Relaxed structures: Fm-3m Co2FeAl(100) on Fd-3m C(100)

2 cells of Co2FeAl(100) on 5 of C(100), with [010] along [01-3]; the film is strained by −0.3% and −0.3% in the plane and +0.3% along its normal. The learned potential PET-MAD placed the film on the substrate, for up to three pairs of terminations. DFT then relaxed up to 6 Å on each side of the interface, with the rest of the substrate held and the rest of the film rigid, and the same atoms of each slab alone.

The strained slab of Fm-3m Co2FeAl(100) alone (10 Al, 20 Co and 10 Fe atoms), relaxed in r2SCAN+rVV10:
40
Lattice="2.5165 5.0329 0 -5.0329 2.5165 0 0 0 25.92" pbc="T T F"
Al 0.212 2.776 6.564
Al -1.046 6.551 6.564
Fe -2.304 4.034 6.665
Fe 1.47 5.293 6.665
Co -1.675 2.147 7.934
Co -4.192 3.405 7.934
Co -0.417 4.664 7.934
Co -2.933 5.922 7.934
Fe 0.212 2.776 9.438
Al -2.304 4.034 9.428
Al 1.47 5.293 9.428
Fe -1.046 6.551 9.438
Co -1.675 2.147 10.821
Co -4.192 3.405 10.821
Co -0.417 4.663 10.821
Co -2.934 5.922 10.821
Al 0.212 2.776 12.252
Fe -2.304 4.034 12.252
Fe 1.47 5.293 12.252
Al -1.046 6.551 12.252
Co -1.675 2.147 13.668
Co -4.192 3.405 13.668
Co -0.417 4.663 13.668
Co -2.934 5.922 13.668
Fe 0.212 2.776 15.083
Al -2.304 4.034 15.083
Al 1.47 5.293 15.083
Fe -1.046 6.551 15.083
Co -1.675 2.147 16.499
Co -4.192 3.405 16.499
Co -0.417 4.663 16.499
Co -2.934 5.922 16.499
Al 0.212 2.776 17.914
Fe -2.304 4.034 17.914
Fe 1.47 5.293 17.914
Al -1.046 6.551 17.914
Co -1.675 2.147 19.33
Co -4.192 3.405 19.33
Co -0.417 4.663 19.33
Co -2.934 5.922 19.33

The strained slab of Fm-3m Co2FeAl(100) alone (10 Al, 20 Co and 10 Fe atoms), relaxed in r2SCAN+rVV10:
40
Lattice="2.5165 5.0329 0 -5.0329 2.5165 0 0 0 25.92" pbc="T T F"
Co -0.652 0.654 6.477
Co -3.169 1.912 6.477
Co 0.606 3.17 6.477
Co -1.91 4.429 6.477
Al -1.281 2.541 7.989
Fe -3.798 3.799 8.033
Fe -0.023 5.058 8.033
Al -2.54 6.316 7.989
Co -0.652 0.654 9.41
Co -3.169 1.912 9.409
Co 0.606 3.17 9.409
Co -1.911 4.429 9.41
Fe -1.281 2.541 10.845
Fe -2.54 6.316 10.845
Al -3.798 3.799 10.854
Al -0.023 5.058 10.854
Co -0.652 0.654 12.252
Co -3.169 1.912 12.252
Co 0.606 3.17 12.252
Co -1.91 4.429 12.252
Al -1.281 2.541 13.668
Fe -3.798 3.799 13.668
Fe -0.023 5.058 13.668
Al -2.539 6.316 13.668
Co -0.652 0.654 15.083
Co -3.169 1.912 15.083
Co 0.606 3.17 15.083
Co -1.91 4.429 15.083
Fe -1.281 2.541 16.499
Al -3.798 3.799 16.499
Al -0.023 5.058 16.499
Fe -2.539 6.316 16.499
Co -0.652 0.654 17.914
Co -3.169 1.912 17.914
Co 0.606 3.17 17.914
Co -1.91 4.429 17.914
Al -1.281 2.541 19.33
Fe -3.798 3.799 19.33
Fe -0.023 5.058 19.33
Al -2.539 6.316 19.33
